Relaxed structures: R3c ZnSnO3(11-20) on Pm-3m SrTiO3(110)

1 cell of ZnSnO3(11-20) on 2 of SrTiO3(110), with [1-10-1] along [1-10]; the film is strained by +4.8% and −3.4% in the plane and −0.9% along its normal. The learned potential PET-MAD placed the film on the substrate, for up to three pairs of terminations. DFT then relaxed up to 6 Å on each side of the interface, with the rest of the substrate held and the rest of the film rigid, and the same atoms of each slab alone.

The interface (84 O, 14 Sn, 14 Sr, 14 Ti and 14 Zn atoms), relaxed in r2SCAN+rVV10:
140
Lattice="0 5.5182 0 -7.804 0 0 0 0 50.4" pbc="T T F"
O -5.85 4.438 6.693
O -1.948 4.438 6.693
O -7.802 2.602 7.599
O -3.9 2.602 7.599
Ti -5.852 3.034 7.722
Ti -1.95 3.034 7.722
Sr -7.802 0.075 7.775
Sr -3.901 0.075 7.775
O -5.852 1.203 9.012
O -1.95 1.203 9.012
O -5.854 3.964 9.272
O -1.952 3.964 9.272
Ti -5.851 0.065 10.499
Ti -1.949 0.065 10.499
Sr -7.803 2.793 10.546
Sr -3.901 2.793 10.546
O -3.902 5.502 10.507
O 0 5.502 10.507
O -5.853 1.38 11.892
O -1.951 1.38 11.892
O -5.853 4.139 11.892
O -1.951 4.139 11.892
Sr -3.902 0 13.272
Sr 0 0 13.272
Ti -5.853 2.759 13.272
O -3.902 2.759 13.272
Ti -1.951 2.759 13.272
O 0 2.759 13.272
O -5.853 1.38 14.651
O -1.951 1.38 14.651
O -5.853 4.139 14.651
O -1.951 4.139 14.651
Ti -5.853 0 16.031
O -3.902 0 16.031
Ti -1.951 0 16.031
O 0 0 16.031
Sr -3.902 2.759 16.031
Sr 0 2.759 16.031
O -5.853 1.38 17.41
O -1.951 1.38 17.41
O -5.853 4.139 17.41
O -1.951 4.139 17.41
Sr -3.902 0 18.79
Sr 0 0 18.79
Ti -5.853 2.759 18.79
O -3.902 2.759 18.79
Ti -1.951 2.759 18.79
O 0 2.759 18.79
O -1.915 1.316 20.11
O -5.882 1.412 20.208
O -1.925 4.079 20.217
O -5.897 4.168 20.15
O -3.911 5.503 21.412
Sr -3.889 2.784 21.517
Sr 0 2.768 21.49
Ti -5.817 5.513 21.55
Ti -1.963 0.032 21.562
O 0 0.003 21.626
O -2.132 1.467 22.81
O -5.698 4.088 22.908
O -5.713 1.341 23.025
O -2.089 4.208 23.048
O -0.028 2.722 23.959
Sr -3.857 0.062 24.149
Sr -7.783 0.033 24.153
Ti -1.797 2.743 24.395
Ti -5.834 2.792 24.388
O -3.972 2.778 24.807
O -1.745 1.123 25.389
O -6.336 4.242 25.544
O -6.351 1.565 25.883
O -1.495 3.83 25.964
O -3.899 5.224 26.488
Zn -7.539 3.041 26.883
Zn -3.765 3.135 26.879
Sn -1.959 0.08 27.098
Sn -5.829 5.512 27.096
O -0.02 5.386 27.74
O -5.441 3.612 27.901
O -2.72 1.794 27.984
O -2.592 4.526 28.709
O -0.044 2.595 28.802
O -5.477 0.884 28.857
Zn -3.713 0.395 29.635
Sn -1.95 2.827 29.607
Zn -7.636 0.345 29.665
Sn -5.865 2.784 29.657
O -3.939 2.565 30.382
O -1.549 0.955 30.473
O -6.616 4.421 30.661
O -6.621 1.672 31.222
O -1.566 3.679 31.402
O -3.942 5.328 31.494
Sn -5.86 0.049 32.231
Sn -1.959 0.05 32.248
Zn -7.619 3.136 32.219
Zn -3.718 3.137 32.261
O -0.041 5.329 32.985
O -5.469 3.679 33.077
O -2.707 1.685 33.261
O -2.707 4.443 33.828
O -5.468 0.92 34.013
O -0.04 2.569 34.105
Zn -3.717 0.377 34.83
Sn -1.958 2.808 34.842
Zn -7.62 0.378 34.872
Sn -5.861 2.809 34.859
O -3.943 2.57 35.596
O -1.567 0.92 35.688
O -6.609 4.444 35.872
O -6.608 1.684 36.439
O -1.566 3.679 36.624
O -3.942 5.328 36.716
Zn -7.619 3.136 37.441
Sn -5.86 0.049 37.453
Sn -1.959 0.05 37.471
Zn -3.718 3.137 37.483
O -0.041 5.329 38.208
O -5.469 3.679 38.299
O -2.707 1.685 38.484
O -2.704 4.441 39.053
O -5.461 0.924 39.236
O -0.049 2.555 39.336
Zn -3.698 0.392 40.047
Zn -7.643 0.404 40.055
Sn -5.852 2.789 40.077
Sn -1.974 2.838 40.108
O -1.575 0.927 40.839
O -3.948 2.592 40.84
O -6.639 4.439 40.961
O -6.602 1.659 41.735
O -1.572 3.705 41.933
O -3.933 5.425 41.954
Sn -5.869 5.409 42.579
Sn -1.881 0.137 42.663
Zn -7.543 3.215 42.689
Zn -3.873 2.73 42.865
O -5.526 3.615 43.415
O -7.789 5.202 43.386
O -2.567 1.631 43.709

The strained slab of R3c ZnSnO3(11-20) alone (42 O, 14 Sn and 14 Zn atoms), relaxed in r2SCAN+rVV10:
70
Lattice="0 5.5182 0 -7.804 0 0 0 0 30.72" pbc="T T F"
O -6.483 1.618 6.496
O -1.619 3.626 6.795
O -3.889 5.223 6.833
Zn -7.785 2.72 7.347
Zn -3.633 3.232 7.537
Sn -5.785 0.136 7.551
Sn -1.968 5.413 7.64
O -5.478 3.705 8.274
O -0.033 5.437 8.258
O -2.688 1.662 8.478
O -2.725 4.445 9.256
O -5.465 0.94 9.357
O -0.048 2.6 9.373
Sn -5.876 2.843 10.1
Sn -1.948 2.789 10.139
Zn -7.605 0.398 10.168
Zn -3.743 0.411 10.162
O -3.95 2.563 10.872
O -1.561 0.926 10.979
O -6.599 4.452 11.148
O -6.601 1.695 11.72
O -1.567 3.679 11.913
O -3.943 5.328 12.004
Sn -5.861 0.049 12.742
Zn -7.62 3.136 12.729
Sn -1.96 0.05 12.759
Zn -3.719 3.137 12.771
O -0.042 5.329 13.496
O -5.47 3.679 13.587
O -2.708 1.685 13.772
O -2.707 4.443 14.339
O -5.469 0.92 14.524
O -0.041 2.569 14.615
Zn -3.718 0.377 15.341
Zn -7.621 0.378 15.383
Sn -5.862 2.809 15.37
Sn -1.959 2.808 15.353
O -3.944 2.57 16.107
O -1.568 0.92 16.198
O -6.61 4.444 16.383
O -6.609 1.684 16.95
O -1.567 3.679 17.135
O -3.943 5.328 17.226
Sn -5.861 0.049 17.964
Sn -1.96 0.05 17.981
Zn -7.62 3.136 17.952
Zn -3.719 3.137 17.994
O -0.042 5.329 18.718
O -5.47 3.679 18.81
O -2.708 1.685 18.994
O -2.705 4.441 19.563
O -5.462 0.924 19.747
O -0.05 2.555 19.846
Zn -7.644 0.404 20.566
Zn -3.699 0.392 20.557
Sn -5.853 2.789 20.588
Sn -1.975 2.838 20.619
O -1.575 0.927 21.349
O -3.949 2.592 21.351
O -6.64 4.439 21.471
O -6.603 1.659 22.245
O -1.573 3.705 22.444
O -3.934 5.425 22.465
Sn -5.87 5.409 23.09
Sn -1.882 0.137 23.174
Zn -7.544 3.215 23.199
Zn -3.874 2.73 23.376
O -5.527 3.615 23.925
O -7.79 5.202 23.896
O -2.568 1.631 24.22
